Relaxed surfaces of TaV2 (Fd-3m)

Miller indices refer to the conventional cell with roughly a = 7.2 Å. A slab's termination, or an adsorbate's site, needn't be the most stable one. Unless it was free, the lattice is the bulk crystal's, which may come from another functional.

A (111) slab (6 Ta and 12 V atoms), relaxed in RPBE with the first 9 atoms held:
18
Lattice="5.0769 0 0 -2.5384 4.3967 0 0 0 25.7813" pbc="T T F"
Ta 3.808 0.733 6.435
V 1.269 2.198 6.73
Ta -1.269 3.664 7.362
V 0.005 1.468 8.798
V 2.534 1.468 8.798
V 1.269 3.659 8.798
Ta -1.269 3.664 10.345
V 3.808 0.733 10.863
Ta 1.269 2.198 11.382
V 0.001 0 12.934
V 2.538 0 12.934
V -1.269 2.199 12.934
Ta 1.269 2.198 14.496
V -1.269 3.664 15.013
Ta 3.808 0.733 15.537
V 1.269 0.762 16.984
V 0.025 2.916 16.984
V 2.513 2.916 16.984

A (111) slab with Cl added as an adsorbate (1 Cl, 18 Ta and 36 V atoms), relaxed in RPBE with the first 27 atoms held:
55
Lattice="0 8.7934 0 -7.6153 4.3967 0 0 0 25.7813" pbc="T T F"
Ta -1.269 0.733 6.435
Ta -3.808 5.129 6.435
Ta -6.346 9.526 6.435
V -3.808 2.198 6.73
V -6.346 6.595 6.73
V -1.269 6.595 6.73
Ta -6.346 3.664 7.362
Ta -1.269 3.664 7.362
Ta -3.808 8.061 7.362
V -2.543 1.468 8.798
V -3.808 3.659 8.798
V -7.611 5.865 8.798
V -5.082 5.865 8.798
V -2.534 5.865 8.798
V -0.005 5.865 8.798
V -6.346 8.055 8.798
V -1.269 8.055 8.798
V -5.072 10.262 8.798
Ta -6.346 3.664 10.345
Ta -1.269 3.664 10.345
Ta -3.808 8.061 10.345
V -1.269 0.733 10.863
V -3.808 5.129 10.863
V -6.346 9.526 10.863
Ta -3.808 2.198 11.382
Ta -6.346 6.595 11.382
Ta -1.269 6.595 11.382
V -1.269 2.199 12.932
V -7.614 4.396 12.932
V -5.078 4.396 12.932
V -2.538 4.396 12.932
V -0.001 4.396 12.932
V -3.808 6.6 12.944
V -5.072 8.791 12.944
V -2.543 8.791 12.944
V -6.346 10.993 12.932
Ta -6.345 6.596 14.493
Ta -1.27 6.596 14.493
Ta -3.808 10.991 14.493
V -6.346 3.664 15.009
V -1.269 3.664 15.009
V -3.808 8.061 15.052
Ta -3.808 5.137 15.542
Ta -6.34 9.522 15.542
Ta -1.276 9.522 15.542
V -5.045 2.931 16.98
V -2.57 2.931 16.98
V -6.362 5.157 16.98
V -1.254 5.157 16.98
V -7.599 7.301 16.98
V -5.137 7.293 17.025
V -2.478 7.293 17.025
V -0.016 7.301 16.98
V -3.808 9.596 17.025
Cl -3.807 8.061 18.935

A (111) slab with Cl added as an adsorbate (1 Cl, 18 Ta and 36 V atoms), relaxed in RPBE with the first 27 atoms held:
55
Lattice="0 8.7934 0 -7.6153 4.3967 0 0 0 25.7813" pbc="T T F"
Ta -1.269 0.733 6.435
Ta -3.808 5.129 6.435
Ta -6.346 9.526 6.435
V -3.808 2.198 6.73
V -6.346 6.595 6.73
V -1.269 6.595 6.73
Ta -6.346 3.664 7.362
Ta -1.269 3.664 7.362
Ta -3.808 8.061 7.362
V -2.543 1.468 8.798
V -3.808 3.659 8.798
V -7.611 5.865 8.798
V -5.082 5.865 8.798
V -2.534 5.865 8.798
V -0.005 5.865 8.798
V -6.346 8.055 8.798
V -1.269 8.055 8.798
V -5.072 10.262 8.798
Ta -6.346 3.664 10.345
Ta -1.269 3.664 10.345
Ta -3.808 8.061 10.345
V -1.269 0.733 10.863
V -3.808 5.129 10.863
V -6.346 9.526 10.863
Ta -3.808 2.198 11.382
Ta -6.346 6.595 11.382
Ta -1.269 6.595 11.382
V 0 0 12.933
V -1.277 2.199 12.934
V -5.074 4.39 12.934
V -2.542 4.39 12.934
V 0 4.397 12.933
V -3.808 6.595 12.933
V -5.073 8.8 12.934
V -2.543 8.8 12.934
V -6.339 10.992 12.934
Ta -3.808 2.198 14.534
Ta -6.346 6.595 14.485
Ta -1.269 6.595 14.485
V -6.364 3.674 14.992
V -1.252 3.674 14.992
V -3.808 8.04 14.992
Ta -1.276 0.737 15.545
Ta -3.808 5.122 15.545
Ta -6.34 9.53 15.545
V -6.341 5.149 16.972
V -1.274 5.149 16.972
V -7.601 7.314 16.972
V -5.096 7.322 16.972
V -2.519 7.322 16.972
V -0.014 7.314 16.972
V -5.088 2.937 17.053
V -2.528 2.937 17.053
V -3.808 9.514 17.053
Cl -3.808 2.198 18.998

A (111) slab with Cl added as an adsorbate (1 Cl, 18 Ta and 36 V atoms), relaxed in RPBE with the first 27 atoms held:
55
Lattice="0 8.7934 0 -7.6153 4.3967 0 0 0 25.7813" pbc="T T F"
V -5.051 2.916 6.296
V -2.564 2.916 6.296
V -6.346 5.159 6.296
V -1.269 5.159 6.296
V -7.59 7.313 6.296
V -5.102 7.313 6.296
V -2.513 7.313 6.296
V -0.025 7.313 6.296
V -3.808 9.556 6.296
Ta -1.269 0.733 7.744
Ta -3.808 5.129 7.744
Ta -6.346 9.526 7.744
V -6.346 3.664 8.267
V -1.269 3.664 8.267
V -3.808 8.061 8.267
Ta -3.808 2.198 8.784
Ta -6.346 6.595 8.784
Ta -1.269 6.595 8.784
V 0 0 10.345
V -1.269 2.198 10.345
V -5.077 4.397 10.345
V -2.538 4.397 10.345
V 0 4.397 10.345
V -3.808 6.595 10.345
V -5.077 8.793 10.345
V -2.538 8.793 10.345
V -6.346 10.992 10.345
Ta -3.808 2.201 11.898
Ta -6.344 6.594 11.898
Ta -1.272 6.594 11.898
V -1.269 0.733 12.416
V -3.808 5.129 12.429
V -6.346 9.526 12.416
Ta -6.346 3.664 12.932
Ta -1.269 3.664 12.932
Ta -3.808 8.061 12.932
V -2.543 1.474 14.479
V -3.808 3.66 14.512
V -7.605 5.862 14.479
V -5.08 5.864 14.512
V -2.535 5.864 14.512
V -0.01 5.862 14.479
V -6.341 8.052 14.479
V -1.275 8.052 14.479
V -5.072 10.268 14.479
Ta -1.262 3.66 15.923
Ta -3.808 8.068 15.923
Ta -6.353 12.453 15.923
V -3.808 2.203 16.557
V -6.342 6.593 16.557
V -1.273 6.593 16.557
Ta -1.269 0.733 16.847
Ta -6.346 9.526 16.847
Ta -3.808 5.129 17.014
Cl -3.808 5.129 19.346

A (111) slab (18 Ta and 36 V atoms), relaxed in RPBE with the first 27 atoms held:
54
Lattice="0 8.7934 0 -7.6153 4.3967 0 0 0 25.7813" pbc="T T F"
Ta -1.269 0.733 6.435
Ta -3.808 5.129 6.435
Ta -6.346 9.526 6.435
V -3.808 2.198 6.73
V -6.346 6.595 6.73
V -1.269 6.595 6.73
Ta -6.346 3.664 7.362
Ta -1.269 3.664 7.362
Ta -3.808 8.061 7.362
V -2.543 1.468 8.798
V -3.808 3.659 8.798
V -7.611 5.865 8.798
V -5.082 5.865 8.798
V -2.534 5.865 8.798
V -0.005 5.865 8.798
V -6.346 8.055 8.798
V -1.269 8.055 8.798
V -5.072 10.262 8.798
Ta -6.346 3.664 10.345
Ta -1.269 3.664 10.345
Ta -3.808 8.061 10.345
V -1.269 0.733 10.863
V -3.808 5.129 10.863
V -6.346 9.526 10.863
Ta -3.808 2.198 11.382
Ta -6.346 6.595 11.382
Ta -1.269 6.595 11.382
V -1.269 2.199 12.935
V -7.614 4.396 12.935
V -5.078 4.396 12.935
V -2.538 4.396 12.935
V -0.001 4.396 12.935
V -3.808 6.596 12.934
V -5.076 8.793 12.934
V -2.539 8.793 12.934
V -6.346 10.993 12.935
Ta -3.808 2.198 14.498
Ta -6.346 6.595 14.498
Ta -1.27 6.595 14.498
V -6.346 3.664 15.013
V -1.269 3.664 15.013
V -3.808 8.061 15.013
Ta -1.269 0.733 15.539
Ta -3.808 5.129 15.539
Ta -6.347 9.527 15.539
V -5.054 2.917 16.987
V -2.561 2.917 16.987
V -6.346 5.156 16.987
V -1.27 5.156 16.987
V -7.592 7.315 16.987
V -5.1 7.315 16.987
V -2.516 7.315 16.987
V -0.023 7.315 16.987
V -3.808 9.552 16.987
